Ca6ZrS8 (Fm-3m)

This crystal was modelled from Ca6HfS8 (Fm-3m; itself a constructed crystal) by replacing Hf by Zr.

How was it computed?
Our DFT code relaxed the cell in r2SCAN, with our DFT code's soft PAW datasets, plane waves to 500 eV, Gaussian smearing of 0.02 eV. That geometry also served for the hybrid HSE06 (our DFT code).

Computing times, on virtual CPUs of a shared AMD EPYC server
Method | k-points | One run
r2SCAN (our DFT code) | 4×4×4 | 42 s on 1 CPU
r2SCAN+rVV10 (VASP) | 4×4×4 | not given
MVS (VASP) | 4×4×4 | not given
HISS+SOC (our DFT code) | 2×2×2 | 2.3 min on 2 CPUs
HSE06 (our DFT code) | 2×2×2 | 43 s on 1 CPU
One run is the wall time to compute the 15-atom cell from scratch, at fixed geometry with those k-points, plus any analysis of its bands, orbitals and charges, which differs between methods.

The formation energy's elemental references include the S8 molecule. For the thermal conductivity, force constants were fitted to randomly displaced supercells, with k-meshes of their own, for the phonons' Boltzmann equation with three-phonon, four-phonon and isotope scattering. The crystal is perfect, ordered and at its 0 K volume, and conduction and scattering by electrons are left out. With r2SCAN or PBEsol, half of about 90 measured crystals came within a fifth and nine in ten within a factor of 2, not counting the softest and most anharmonic, for which no value is given. Heat that tunnels between modes is added, by Wigner's formula. A learned potential lacks long-range dipole forces, and is typically 10 to 25% from DFT.

What does the calculation predict?
Method | Band gap (eV) | Formation energy (eV/atom) | Volume per atom (Å³) | Mean lattice thermal conductivity at 300 K (W/(m K))
r2SCAN | 2.47 | −2.358 | 24.11 | 6.13
HSE06 | 3.08 | n/a | n/a | n/a

In r2SCAN the gap is direct; the valence edge is mainly S p; the conduction edge is mainly Zr d and Ca d.

What is known of its stability?
At 0 K, r2SCAN finds no imaginary vibration at the zone centre.

Where are the atoms?
The crystal is cubic (Fm-3m). Its primitive cell in extended XYZ format, in Å:
15
Lattice="0 5.6547 5.6547 5.6547 0 5.6547 5.6547 5.6547 0" pbc="T T T"
S 2.827 2.827 2.827
S 8.482 8.482 8.482
S 2.601 5.655 5.655
S 8.708 5.655 5.655
S 5.655 2.601 5.655
S 5.655 8.708 5.655
S 5.655 5.655 2.601
S 5.655 5.655 8.708
Ca 0 2.827 2.827
Ca 2.827 5.655 2.827
Ca 5.655 2.827 2.827
Ca 2.827 0 2.827
Ca 2.827 2.827 5.655
Ca 2.827 2.827 0
Zr 0 0 0